Relaxed structures from a DFT study of Mn substituting for Ru at the coincidence interface of RuAl(110) with N-terminated TiN(111)

They can include metastable forms and reference structures, such as a clean host or a free molecule. Learned potentials proposed many of the starting structures, and made any amorphous part.

A slab (Al78MnN84Ru77Ti63, net moment 0.2 μB), relaxed in r2SCAN with the first 68 atoms held:
303
Lattice="-2.9827 8.4365 0 -17.8964 -4.2182 0 0 0 32.23" pbc="T T F"
Ti -1.321 0.802 12.336
Ti -6.276 -0.769 12.412
Ti -9.238 -0.168 12.442
Ti -15.205 1.019 12.412
Ti -4.257 1.421 12.355
Ti -18.213 1.636 12.414
Ti -8.235 4.855 12.425
Ti -11.225 5.445 12.398
Ti -3.301 6.458 12.401
Ti -11.24 -2.417 12.469
Ti -17.233 -1.185 12.519
Ti -12.188 0.432 12.473
Ti -7.21 2.055 12.483
Ti -10.185 2.658 12.524
Ti -13.209 3.204 12.53
Ti -16.2 3.789 12.487
Ti -5.223 4.242 12.515
Ti -19.212 4.401 12.464
Ti -6.272 7.06 12.455
Ti -14.247 -1.791 12.582
Ti -2.273 3.633 12.556
N -3.921 3.05 13.396
N -17.866 3.3 13.392
N -6.909 3.782 13.394
N -1.998 5.39 13.387
N -2.969 8.17 13.4
N -2.942 0.342 13.499
N -0.981 2.365 13.473
N -14.887 2.618 13.476
N -9.933 4.431 13.505
N -4.916 5.973 13.455
N -12.853 -2.908 13.636
N -15.898 -2.361 13.563
N -10.828 -0.698 13.597
N -16.986 0.495 13.564
N -5.899 0.877 13.577
N -8.864 1.602 13.601
N -11.845 2.06 13.577
N -12.892 4.904 13.593
N -7.933 -1.406 13.687
N -13.88 -0.031 13.684
N -7.905 6.545 13.69
Ru -12.301 -0.96 15.003
Ru -15.267 -0.964 15.062
Ru -9.402 -0.799 15.101
Ru -6.415 -0.804 15.058
Al -1.974 1.276 15.077
Ru -9.4 3.31 15.141
Ru -12.399 3.364 15.148
Al -10.833 5.459 15.139
Al -16.813 -3.007 15.232
Ru -18.279 -0.886 15.155
Al -13.861 1.266 15.199
Al -10.934 1.277 15.225
Ru -6.46 3.392 15.242
Ru -6.472 7.604 15.171
Al -13.825 -3.034 15.338
Al -16.813 1.253 15.299
Al -7.927 1.266 15.298
Al -4.974 1.277 15.258
Ru -18.278 3.332 15.291
Ru -3.528 3.348 15.3
Ru -15.349 3.351 15.258
Al -13.794 5.417 15.286
Al -1.943 5.439 15.27
Al -7.901 5.463 15.307
Al -4.966 5.511 15.307
Ru -3.383 7.598 15.253
N -15.862 -2.291 6.54
N -7.932 -1.292 6.541
N -2.956 0.321 6.501
N -16.857 0.518 6.537
N -5.947 0.921 6.52
N -8.925 1.518 6.55
N -0.954 2.533 6.513
N -3.948 3.134 6.51
N -17.85 3.334 6.534
N -6.937 3.728 6.523
N -9.92 4.326 6.541
N -1.95 5.341 6.513
N -4.942 5.941 6.506
N -7.933 6.54 6.518
N -2.943 8.158 6.506
N -12.888 -2.898 6.559
N -10.907 -0.689 6.56
N -13.879 -0.087 6.559
N -11.898 2.117 6.563
N -14.872 2.725 6.558
N -12.898 4.931 6.558
Ti -2.617 2.022 7.248
Ti -4.607 7.643 7.237
Ti -14.541 -3.407 7.305
Ti -17.523 -2.799 7.265
Ti -9.581 -1.805 7.302
Ti -12.555 -1.201 7.317
Ti -15.535 -0.594 7.3
Ti -4.616 -0.192 7.252
Ti -18.522 0.012 7.269
Ti -7.596 0.407 7.294
Ti -10.57 1.007 7.322
Ti -13.548 1.609 7.317
Ti -16.531 2.217 7.29
Ti -5.604 2.622 7.268
Ti -19.515 2.822 7.255
Ti -8.588 3.219 7.293
Ti -11.57 3.817 7.309
Ti -14.55 4.423 7.317
Ti -3.614 4.832 7.263
Ti -6.6 5.428 7.265
Ti -9.584 6.028 7.278
N -17.191 -1.181 8.83
N -6.275 -0.77 8.814
N -9.256 -0.168 8.844
N -1.297 0.831 8.792
N -4.285 1.433 8.798
N -18.181 1.627 8.824
N -7.264 2.037 8.829
N -2.278 3.647 8.799
N -16.194 3.843 8.845
N -5.275 4.248 8.796
N -19.182 4.445 8.815
N -8.261 4.843 8.814
N -11.241 5.444 8.837
N -3.276 6.45 8.797
N -6.273 7.054 8.796
N -11.236 -2.387 8.858
N -14.208 -1.79 8.858
N -12.23 0.42 8.86
N -15.201 1.017 8.852
N -10.243 2.634 8.852
N -13.215 3.235 8.858
Ti -2.967 0.285 9.872
Ti -16.838 0.49 9.937
Ti -5.959 0.9 9.931
Ti -0.97 2.51 9.912
Ti -3.957 3.105 9.932
Ti -17.835 3.295 9.937
Ti -9.91 4.327 9.944
Ti -1.953 5.312 9.922
Ti -4.971 5.923 9.925
Ti -7.962 6.53 9.937
Ti -2.923 8.119 9.873
Ti -12.879 -2.907 9.996
Ti -15.857 -2.312 9.978
Ti -7.937 -1.312 9.962
Ti -10.868 -0.714 9.985
Ti -13.838 -0.125 9.98
Ti -8.911 1.513 9.996
Ti -11.892 2.108 9.993
Ti -14.867 2.703 9.969
Ti -6.926 3.719 9.95
Ti -12.897 4.931 9.97
N -17.524 -2.856 11.131
N -2.616 1.968 11.119
N -19.529 2.787 11.119
N -3.614 4.775 11.133
N -6.596 5.405 11.148
N -4.628 7.589 11.108
N -9.574 -1.838 11.206
N -12.56 -1.253 11.249
N -15.541 -0.675 11.231
N -4.614 -0.252 11.157
N -18.524 -0.066 11.171
N -7.584 0.371 11.21
N -10.566 0.978 11.226
N -13.549 1.544 11.211
N -16.536 2.158 11.172
N -5.601 2.583 11.156
N -8.591 3.196 11.189
N -11.568 3.767 11.205
N -14.531 4.357 11.218
N -17.51 4.993 11.195
N -9.571 6.003 11.164
Ru -12.37 1.201 17.228
Ru -0.472 1.225 17.234
Ru -3.415 1.256 17.249
Ru -9.419 5.462 17.227
Ru -15.366 -2.993 17.288
Al -16.835 -0.889 17.304
Al -13.862 -0.893 17.31
Al -10.893 -0.879 17.33
Al -7.869 -0.873 17.337
Al -4.927 -0.866 17.341
Ru -18.329 1.229 17.276
Ru -15.319 1.2 17.253
Ru -9.408 1.2 17.279
Ru -6.418 1.229 17.291
Al -13.823 3.339 17.319
Al -10.879 3.331 17.277
Al -7.938 3.336 17.343
Al -1.892 3.347 17.336
Ru -3.436 5.446 17.284
Ru -15.323 5.467 17.3
Ru -12.343 5.479 17.256
Ru -6.438 5.458 17.317
Al -4.969 7.561 17.325
Al -19.857 3.335 17.374
Al -16.817 3.338 17.388
Al -4.946 3.349 17.414
Al -16.869 -2.997 19.391
Al -13.854 -2.992 19.422
Ru -18.331 -0.881 19.42
Ru -15.368 -0.886 19.389
Ru -12.374 -0.882 19.415
Ru -9.378 -0.883 19.411
Ru -6.41 -0.879 19.429
Al -16.835 1.236 19.396
Al -13.85 1.225 19.404
Al -10.898 1.221 19.41
Al -7.91 1.228 19.416
Al -4.909 1.234 19.403
Al -1.935 1.232 19.388
Ru -18.341 3.342 19.434
Ru -15.335 3.341 19.421
Ru -12.361 3.33 19.39
Ru -9.408 3.332 19.404
Ru -6.43 3.331 19.444
Ru -3.415 3.336 19.437
Al -13.848 5.446 19.422
Al -10.878 5.442 19.404
Al -7.928 5.445 19.406
Al -4.924 5.442 19.414
Al -1.933 5.451 19.409
Ru -6.415 7.56 19.426
Ru -3.446 7.559 19.425
Ru -15.365 -2.997 21.521
Al -16.834 -0.882 21.537
Al -13.907 -0.886 21.477
Al -10.845 -0.887 21.482
Al -7.912 -0.886 21.543
Al -4.918 -0.883 21.534
Ru -18.335 1.226 21.525
Ru -15.355 1.228 21.517
Ru -9.394 1.224 21.527
Ru -6.41 1.221 21.532
Ru -3.424 1.229 21.524
Ru -0.448 1.23 21.524
Al -19.84 3.334 21.522
Al -16.839 3.343 21.52
Al -13.853 3.332 21.52
Al -10.888 3.323 21.52
Al -7.916 3.332 21.529
Al -4.918 3.333 21.528
Al -1.93 3.34 21.53
Ru -12.368 5.437 21.525
Ru -9.394 5.444 21.534
Ru -6.415 5.441 21.527
Ru -3.433 5.444 21.527
Al -4.925 7.555 21.533
Ru -12.375 1.178 21.575
Ru -15.353 5.488 21.58
Al -16.846 -2.99 23.625
Al -13.936 -3.045 23.633
Ru -18.341 -0.884 23.622
Ru -15.3 -0.885 23.635
Ru -9.448 -0.89 23.64
Ru -6.407 -0.886 23.628
Al -16.831 1.219 23.621
Al -7.908 1.218 23.63
Al -4.917 1.221 23.625
Al -1.936 1.227 23.625
Al -13.931 1.28 23.634
Al -10.817 1.269 23.639
Ru -18.355 3.304 23.622
Ru -12.361 3.301 23.623
Ru -6.409 3.329 23.623
Ru -3.428 3.331 23.626
Ru -15.367 3.362 23.621
Ru -9.381 3.358 23.629
Al -13.798 5.382 23.637
Al -10.897 5.444 23.632
Al -4.922 5.442 23.629
Al -1.947 5.432 23.624
Al -7.891 5.451 23.634
Ru -6.41 7.556 23.63
Ru -3.431 7.553 23.622
Mn -12.376 -0.89 23.721
Ru -12.368 -2.85 25.637
Ru -12.386 1.074 25.64
Ru -15.407 -3.006 25.743
Al -16.865 -0.879 25.7
Al -7.886 -0.895 25.705
Al -4.924 -0.904 25.716
Ru -6.395 1.22 25.725
Ru -3.427 1.221 25.728
Ru -0.457 1.222 25.724
Ru -18.33 1.251 25.713
Ru -15.398 1.251 25.75
Al -19.852 3.324 25.713
Al -13.867 3.332 25.695
Al -10.902 3.264 25.713
Al -7.882 3.335 25.718
Al -4.915 3.33 25.711
Al -1.928 3.345 25.711
Al -16.833 3.397 25.707
Ru -9.403 5.41 25.724
Ru -6.402 5.437 25.734
Ru -3.432 5.437 25.729
Al -4.92 7.547 25.712
Ru -9.346 1.229 25.75
Ru -12.337 5.415 25.755
Al -14.008 -0.891 25.854
Al -10.746 -0.884 25.857

A slab (Al78MnN84Ru77Ti63, net moment 4.7 μB), relaxed in r2SCAN with the first 68 atoms held:
303
Lattice="-2.9827 8.4365 0 -17.8964 -4.2182 0 0 0 32.23" pbc="T T F"
Ti -1.321 0.802 12.336
Ti -6.276 -0.769 12.412
Ti -9.238 -0.168 12.442
Ti -15.205 1.019 12.412
Ti -4.257 1.421 12.355
Ti -18.213 1.636 12.414
Ti -8.235 4.855 12.425
Ti -11.225 5.445 12.398
Ti -3.301 6.458 12.401
Ti -11.24 -2.417 12.469
Ti -17.233 -1.185 12.519
Ti -12.188 0.432 12.473
Ti -7.21 2.055 12.483
Ti -10.185 2.658 12.524
Ti -13.209 3.204 12.53
Ti -16.2 3.789 12.487
Ti -5.223 4.242 12.515
Ti -19.212 4.401 12.464
Ti -6.272 7.06 12.455
Ti -14.247 -1.791 12.582
Ti -2.273 3.633 12.556
N -3.921 3.05 13.396
N -17.866 3.3 13.392
N -6.909 3.782 13.394
N -1.998 5.39 13.387
N -2.969 8.17 13.4
N -2.942 0.342 13.499
N -0.981 2.365 13.473
N -14.887 2.618 13.476
N -9.933 4.431 13.505
N -4.916 5.973 13.455
N -12.853 -2.908 13.636
N -15.898 -2.361 13.563
N -10.828 -0.698 13.597
N -16.986 0.495 13.564
N -5.899 0.877 13.577
N -8.864 1.602 13.601
N -11.845 2.06 13.577
N -12.892 4.904 13.593
N -7.933 -1.406 13.687
N -13.88 -0.031 13.684
N -7.905 6.545 13.69
Ru -12.301 -0.96 15.003
Ru -15.267 -0.964 15.062
Ru -9.402 -0.799 15.101
Ru -6.415 -0.804 15.058
Al -1.974 1.276 15.077
Ru -9.4 3.31 15.141
Ru -12.399 3.364 15.148
Al -10.833 5.459 15.139
Al -16.813 -3.007 15.232
Ru -18.279 -0.886 15.155
Al -13.861 1.266 15.199
Al -10.934 1.277 15.225
Ru -6.46 3.392 15.242
Ru -6.472 7.604 15.171
Al -13.825 -3.034 15.338
Al -16.813 1.253 15.299
Al -7.927 1.266 15.298
Al -4.974 1.277 15.258
Ru -18.278 3.332 15.291
Ru -3.528 3.348 15.3
Ru -15.349 3.351 15.258
Al -13.794 5.417 15.286
Al -1.943 5.439 15.27
Al -7.901 5.463 15.307
Al -4.966 5.511 15.307
Ru -3.383 7.598 15.253
Mn -6.278 7.063 5.296
N -2.972 0.242 6.449
N -5.012 5.983 6.443
N -15.868 -2.296 6.537
N -7.914 -1.303 6.529
N -16.871 0.51 6.534
N -5.937 0.904 6.535
N -8.923 1.51 6.543
N -0.974 2.516 6.501
N -3.951 3.126 6.49
N -17.857 3.328 6.53
N -6.935 3.728 6.543
N -9.907 4.331 6.527
N -1.973 5.337 6.499
N -7.85 6.552 6.451
N -2.959 8.149 6.526
N -12.89 -2.904 6.555
N -10.904 -0.698 6.555
N -13.881 -0.091 6.556
N -11.896 2.116 6.559
N -14.875 2.72 6.555
N -12.894 4.926 6.552
Ti -2.618 2.012 7.245
Ti -3.618 4.827 7.248
Ti -14.539 -3.41 7.311
Ti -17.514 -2.788 7.284
Ti -9.58 -1.813 7.305
Ti -12.556 -1.206 7.32
Ti -15.535 -0.594 7.303
Ti -18.531 0.005 7.273
Ti -7.614 0.397 7.314
Ti -10.579 0.997 7.326
Ti -13.549 1.606 7.32
Ti -16.532 2.211 7.293
Ti -5.603 2.613 7.294
Ti -19.502 2.813 7.274
Ti -8.607 3.2 7.312
Ti -11.571 3.816 7.311
Ti -14.551 4.418 7.32
Ti -9.577 6.023 7.262
Ti -4.675 -0.159 7.39
Ti -6.618 5.344 7.424
Ti -4.533 7.653 7.378
N -11.229 -2.389 8.846
N -14.209 -1.792 8.846
N -17.203 -1.186 8.811
N -6.254 -0.778 8.786
N -9.244 -0.17 8.826
N -12.225 0.42 8.849
N -1.317 0.828 8.773
N -15.205 1.016 8.841
N -4.284 1.429 8.774
N -18.197 1.626 8.804
N -7.263 2.031 8.827
N -10.231 2.636 8.837
N -13.209 3.234 8.847
N -2.298 3.64 8.759
N -16.195 3.84 8.834
N -5.281 4.252 8.768
N -19.186 4.444 8.807
N -8.252 4.852 8.793
N -11.225 5.446 8.815
N -3.303 6.451 8.767
N -6.277 7.049 8.828
Ti -2.969 0.279 9.917
Ti -16.841 0.485 9.942
Ti -0.978 2.508 9.917
Ti -3.963 3.103 9.934
Ti -17.834 3.294 9.94
Ti -9.903 4.329 9.948
Ti -1.959 5.311 9.922
Ti -2.907 8.124 9.906
Ti -12.875 -2.908 9.998
Ti -15.852 -2.31 9.981
Ti -7.927 -1.314 9.966
Ti -10.865 -0.717 9.986
Ti -13.839 -0.128 9.982
Ti -5.969 0.899 9.963
Ti -8.912 1.508 9.998
Ti -11.894 2.106 9.994
Ti -14.87 2.701 9.97
Ti -6.928 3.701 9.982
Ti -12.89 4.931 9.97
Ti -4.972 5.925 9.961
Ti -7.953 6.531 9.971
N -17.523 -2.854 11.13
N -2.616 1.976 11.121
N -19.529 2.784 11.119
N -3.613 4.772 11.131
N -4.625 7.589 11.119
N -9.573 -1.84 11.203
N -12.557 -1.254 11.246
N -15.542 -0.674 11.227
N -4.617 -0.253 11.17
N -18.529 -0.064 11.164
N -7.588 0.369 11.212
N -10.566 0.977 11.223
N -13.547 1.545 11.207
N -16.537 2.157 11.169
N -5.602 2.582 11.163
N -8.592 3.193 11.191
N -11.566 3.768 11.2
N -14.528 4.357 11.214
N -17.509 4.992 11.192
N -6.593 5.397 11.162
N -9.574 5.999 11.17
Ru -15.32 1.202 17.249
Ru -12.369 1.205 17.227
Ru -0.472 1.229 17.233
Ru -3.415 1.26 17.249
Ru -9.416 5.47 17.23
Ru -15.367 -2.99 17.286
Al -16.831 -0.887 17.309
Al -13.863 -0.89 17.307
Al -10.889 -0.874 17.327
Al -7.869 -0.868 17.349
Al -4.925 -0.862 17.346
Ru -18.329 1.231 17.276
Ru -9.405 1.205 17.278
Ru -6.417 1.234 17.291
Al -13.821 3.344 17.313
Al -10.873 3.338 17.274
Al -7.936 3.341 17.344
Al -1.895 3.351 17.338
Ru -3.438 5.446 17.287
Ru -15.323 5.472 17.298
Ru -12.34 5.486 17.253
Ru -6.436 5.461 17.318
Al -4.968 7.563 17.328
Al -19.859 3.337 17.375
Al -16.819 3.341 17.383
Al -4.946 3.352 17.42
Al -16.867 -2.987 19.39
Al -13.859 -2.986 19.409
Ru -18.329 -0.874 19.414
Ru -15.354 -0.878 19.401
Ru -12.372 -0.873 19.411
Ru -9.392 -0.873 19.424
Ru -6.403 -0.865 19.433
Al -16.832 1.239 19.391
Al -13.853 1.235 19.392
Al -10.89 1.234 19.398
Al -7.905 1.236 19.419
Al -4.908 1.244 19.409
Al -1.937 1.24 19.391
Ru -18.34 3.349 19.432
Ru -15.334 3.346 19.414
Ru -12.357 3.343 19.384
Ru -9.404 3.345 19.408
Ru -6.432 3.342 19.448
Ru -3.416 3.342 19.447
Al -4.93 5.449 19.426
Al -13.841 5.452 19.407
Al -10.875 5.459 19.398
Al -7.917 5.458 19.415
Al -1.934 5.456 19.405
Ru -6.41 7.57 19.43
Ru -3.446 7.566 19.43
Ru -15.355 -2.982 21.521
Al -16.841 -0.875 21.519
Al -13.865 -0.875 21.515
Al -10.883 -0.871 21.522
Al -7.903 -0.867 21.529
Al -4.911 -0.871 21.546
Ru -18.327 1.238 21.518
Ru -15.351 1.236 21.519
Ru -12.375 1.234 21.521
Ru -9.395 1.237 21.525
Ru -6.407 1.235 21.534
Ru -3.423 1.245 21.529
Ru -0.445 1.238 21.521
Al -19.831 3.346 21.521
Al -16.835 3.347 21.513
Al -13.852 3.345 21.508
Al -10.89 3.345 21.515
Al -7.908 3.35 21.542
Al -1.922 3.349 21.53
Al -4.927 3.351 21.542
Ru -15.348 5.456 21.525
Ru -12.373 5.456 21.524
Ru -9.397 5.457 21.527
Ru -3.424 5.456 21.525
Al -4.928 7.562 21.546
Ru -6.415 5.457 21.567
Al -16.844 -2.982 23.622
Al -13.858 -2.979 23.625
Ru -18.326 -0.871 23.619
Ru -15.352 -0.875 23.612
Ru -12.375 -0.87 23.614
Ru -9.4 -0.869 23.622
Ru -6.414 -0.872 23.621
Al -19.815 1.238 23.612
Al -16.84 1.239 23.63
Al -13.867 1.236 23.628
Al -10.887 1.241 23.626
Al -7.915 1.237 23.635
Al -4.917 1.24 23.643
Al -1.918 1.242 23.636
Ru -18.326 3.349 23.611
Ru -15.35 3.347 23.609
Ru -12.381 3.345 23.612
Ru -9.404 3.353 23.615
Ru -3.418 3.353 23.617
Al -13.863 5.457 23.636
Al -10.894 5.458 23.622
Al -7.924 5.46 23.636
Al -4.897 5.455 23.632
Ru -3.415 7.56 23.615
Ru -6.413 3.359 23.688
Ru -6.406 7.558 23.69
Ru -18.305 -2.966 25.733
Ru -15.348 -2.972 25.717
Al -16.833 -0.855 25.703
Al -13.865 -0.869 25.703
Al -10.895 -0.882 25.706
Al -7.912 -0.837 25.706
Al -4.995 -0.819 25.699
Ru -18.34 1.239 25.721
Ru -15.355 1.247 25.726
Ru -12.381 1.233 25.723
Ru -9.422 1.227 25.735
Ru -3.405 1.197 25.729
Ru -6.427 1.284 25.729
Al -16.845 3.349 25.698
Al -10.905 3.331 25.699
Al -7.983 3.317 25.694
Al -4.839 3.3 25.694
Al -1.919 3.318 25.702
Al -19.806 3.366 25.695
Al -13.863 3.352 25.7
Ru -15.356 5.455 25.726
Ru -12.368 5.463 25.73
Ru -9.439 5.461 25.707
Ru -3.375 5.454 25.7
Al -4.833 7.599 25.695
